Relaxed surfaces of Hf5TaN6 (C2/m)

Miller indices refer to the conventional cell with roughly a = 5.5 Å, b = 9.6 Å, c = 5.5 Å, beta = 109.5°. A slab's termination, or an adsorbate's site, needn't be the most stable one. Unless it was free, the lattice is the bulk crystal's, which may come from another functional.

A (10-1) slab with H added as an adsorbate (1 H, 20 Hf, 24 N and 4 Ta atoms), relaxed in r2SCAN with the first 24 atoms held:
49
Lattice="6.3769 0 0 0 9.5566 0 0 0 21.785" pbc="T T F"
N 3.169 0 6.123
N 0.002 0 6.243
N 0.001 3.172 6.165
N 0.001 6.385 6.165
N 3.199 3.207 6.255
N 3.199 6.349 6.255
Hf 1.603 1.605 6.352
Hf 4.761 1.593 6.364
Hf 1.563 4.778 6.355
Hf 1.603 7.952 6.352
Hf 4.761 7.963 6.364
Ta 4.859 4.778 6.505
Ta 3.256 0 8.459
Hf 6.319 0 8.548
N 1.57 1.567 8.459
N 4.81 1.646 8.499
Hf 6.366 3.235 8.509
N 1.65 4.778 8.491
Hf 6.366 6.321 8.509
N 4.81 7.911 8.499
N 1.57 7.99 8.459
Hf 3.177 3.163 8.567
N 4.713 4.778 8.586
Hf 3.177 6.393 8.567
N 0.026 0 10.697
Hf 4.831 4.778 10.74
N 3.172 0 10.83
Hf 4.806 1.546 10.772
Hf 1.581 1.577 10.751
N 6.355 3.137 10.794
N 3.198 3.191 10.819
Ta 1.526 4.778 10.834
N 3.198 6.366 10.819
N 6.355 6.419 10.794
Hf 1.581 7.98 10.751
Hf 4.806 8.011 10.772
Hf 0.026 3.182 12.933
Hf 3.168 3.177 12.927
Hf 0.026 6.375 12.933
Hf 3.168 6.379 12.927
Ta 0.009 0 12.967
Hf 3.197 0 12.975
N 1.612 1.592 13.043
N 4.775 4.778 13.043
N 1.612 7.964 13.043
N 4.773 1.612 13.054
N 4.773 7.944 13.054
N 1.61 4.778 13.175
H 6.371 0 14.788

A (10-1) slab with H added as an adsorbate (1 H, 20 Hf, 24 N and 4 Ta atoms), relaxed in r2SCAN with the first 24 atoms held:
49
Lattice="6.3769 0 0 0 9.5566 0 0 0 21.785" pbc="T T F"
N 3.169 0 6.123
N 0.002 0 6.243
N 0.001 3.172 6.165
N 0.001 6.385 6.165
N 3.199 3.207 6.255
N 3.199 6.349 6.255
Hf 1.603 1.605 6.352
Hf 4.761 1.593 6.364
Hf 1.563 4.778 6.355
Hf 1.603 7.952 6.352
Hf 4.761 7.963 6.364
Ta 4.859 4.778 6.505
Ta 3.256 0 8.459
Hf 6.319 0 8.548
N 1.57 1.567 8.459
N 4.81 1.646 8.499
Hf 6.366 3.235 8.509
N 1.65 4.778 8.491
Hf 6.366 6.321 8.509
N 4.81 7.911 8.499
N 1.57 7.99 8.459
Hf 3.177 3.163 8.567
N 4.713 4.778 8.586
Hf 3.177 6.393 8.567
N 0.028 0 10.712
Hf 1.619 1.57 10.741
Hf 4.837 4.778 10.735
Hf 1.619 7.987 10.741
N 3.177 -0.001 10.809
Hf 4.774 1.538 10.763
N 6.358 3.12 10.783
N 3.201 3.203 10.822
N 3.201 6.354 10.823
N 6.359 6.436 10.783
Hf 4.776 8.018 10.764
Ta 1.524 4.779 10.858
Ta 0.014 0 12.801
Hf 0.04 3.208 12.911
Hf 3.169 3.179 12.935
Hf 0.04 6.348 12.911
Hf 3.17 6.378 12.935
N 1.598 1.579 13.025
N 4.798 1.592 13.034
N 4.78 4.779 13.046
N 1.599 7.979 13.026
N 4.798 7.965 13.035
Hf 3.207 0 13.233
N 1.629 4.779 13.203
H 3.176 0.001 15.112

A (10-1) slab with OH added as an adsorbate (1 H, 20 Hf, 24 N, 1 O and 4 Ta atoms), relaxed in r2SCAN with the first 24 atoms held:
50
Lattice="6.3769 0 0 0 9.5566 0 0 0 21.785" pbc="T T F"
N 3.169 0 6.123
N 0.002 0 6.243
N 0.001 3.172 6.165
N 0.001 6.385 6.165
N 3.199 3.207 6.255
N 3.199 6.349 6.255
Hf 1.603 1.605 6.352
Hf 4.761 1.593 6.364
Hf 1.563 4.778 6.355
Hf 1.603 7.952 6.352
Hf 4.761 7.963 6.364
Ta 4.859 4.778 6.505
Ta 3.256 0 8.459
Hf 6.319 0 8.548
N 1.57 1.567 8.459
N 4.81 1.646 8.499
Hf 6.366 3.235 8.509
N 1.65 4.778 8.491
Hf 6.366 6.321 8.509
N 4.81 7.911 8.499
N 1.57 7.99 8.459
Hf 3.177 3.163 8.567
N 4.713 4.778 8.586
Hf 3.177 6.393 8.567
N 0.025 0 10.712
Hf 1.622 1.567 10.738
Hf 4.844 4.778 10.73
Hf 1.623 7.989 10.739
N 3.184 0 10.844
Hf 4.774 1.541 10.755
N 6.363 3.117 10.784
N 3.203 3.207 10.817
N 3.203 6.349 10.817
N 6.363 6.439 10.784
Hf 4.775 8.015 10.756
Ta 1.526 4.778 10.868
Ta 0.024 0 12.787
Hf 0.048 3.215 12.909
Hf 3.172 3.182 12.924
Hf 0.048 6.341 12.909
Hf 3.173 6.374 12.924
N 1.603 1.576 13.02
N 4.807 1.587 13.018
N 4.787 4.778 13.048
N 1.603 7.98 13.023
N 4.808 7.968 13.017
N 1.634 4.778 13.219
Hf 3.212 0 13.319
O 3.216 0.002 15.275
H 2.591 9.489 15.993

A (10-1) slab with OH added as an adsorbate (1 H, 20 Hf, 24 N, 1 O and 4 Ta atoms), relaxed in r2SCAN with the first 24 atoms held:
50
Lattice="6.3769 0 0 0 9.5566 0 0 0 21.785" pbc="T T F"
N 3.169 0 6.123
N 0.002 0 6.243
N 0.001 3.172 6.165
N 0.001 6.385 6.165
N 3.199 3.207 6.255
N 3.199 6.349 6.255
Hf 1.603 1.605 6.352
Hf 4.761 1.593 6.364
Hf 1.563 4.778 6.355
Hf 1.603 7.952 6.352
Hf 4.761 7.963 6.364
Ta 4.859 4.778 6.505
Ta 3.256 0 8.459
Hf 6.319 0 8.548
N 1.57 1.567 8.459
N 4.81 1.646 8.499
Hf 6.366 3.235 8.509
N 1.65 4.778 8.491
Hf 6.366 6.321 8.509
N 4.81 7.911 8.499
N 1.57 7.99 8.459
Hf 3.177 3.163 8.567
N 4.713 4.778 8.586
Hf 3.177 6.393 8.567
N 0.037 0.026 10.696
Hf 4.765 1.532 10.722
Hf 1.638 1.576 10.696
Hf 4.81 4.765 10.746
N 6.363 3.116 10.779
N 3.208 6.348 10.84
N 6.357 6.379 10.763
Hf 1.595 7.952 10.775
Hf 4.808 7.981 10.799
N 3.208 3.182 10.88
Ta 1.554 4.763 10.855
N 3.175 9.527 10.87
Ta -0.001 9.439 12.766
N 4.893 1.55 12.897
N 1.512 1.551 12.87
Hf 0.047 3.18 12.888
Hf 0.04 6.325 12.921
Hf 3.172 6.359 12.967
Hf 3.232 0.031 13.131
Hf 3.197 3.087 13.065
N 4.78 4.721 13.056
N 4.785 7.935 13.135
N 1.617 7.963 13.122
N 1.645 4.724 13.21
O 3.244 1.456 14.821
H 2.422 1.451 15.324

A (10-1) slab (20 Hf, 24 N and 4 Ta atoms), relaxed in r2SCAN with the first 24 atoms held:
48
Lattice="6.3769 0 0 0 9.5566 0 0 0 21.785" pbc="T T F"
N 3.169 0 6.123
N 0.002 0 6.243
N 0.001 3.172 6.165
N 0.001 6.385 6.165
N 3.199 3.207 6.255
N 3.199 6.349 6.255
Hf 1.603 1.605 6.352
Hf 4.761 1.593 6.364
Hf 1.563 4.778 6.355
Hf 1.603 7.952 6.352
Hf 4.761 7.963 6.364
Ta 4.859 4.778 6.505
Ta 3.256 0 8.459
Hf 6.319 0 8.548
N 1.57 1.567 8.459
N 4.81 1.646 8.499
Hf 6.366 3.235 8.509
N 1.65 4.778 8.491
Hf 6.366 6.321 8.509
N 4.81 7.911 8.499
N 1.57 7.99 8.459
Hf 3.177 3.163 8.567
N 4.713 4.778 8.586
Hf 3.177 6.393 8.567
N 0.061 0 10.698
Hf 1.599 1.615 10.726
Hf 4.829 4.778 10.74
Hf 1.599 7.942 10.726
N 3.129 0 10.789
Hf 4.788 1.545 10.779
N 6.345 3.135 10.785
N 3.204 3.209 10.83
Ta 1.52 4.778 10.826
N 3.204 6.348 10.83
N 6.345 6.421 10.785
Hf 4.788 8.011 10.779
Ta 6.296 0 12.783
Hf 3.215 0 12.93
Hf 0.019 3.184 12.922
Hf 3.178 3.171 12.939
Hf 0.019 6.373 12.922
Hf 3.178 6.386 12.939
N 1.58 1.572 13.037
N 4.774 4.778 13.047
N 1.579 7.985 13.036
N 4.779 1.608 13.123
N 4.779 7.948 13.123
N 1.614 4.778 13.16
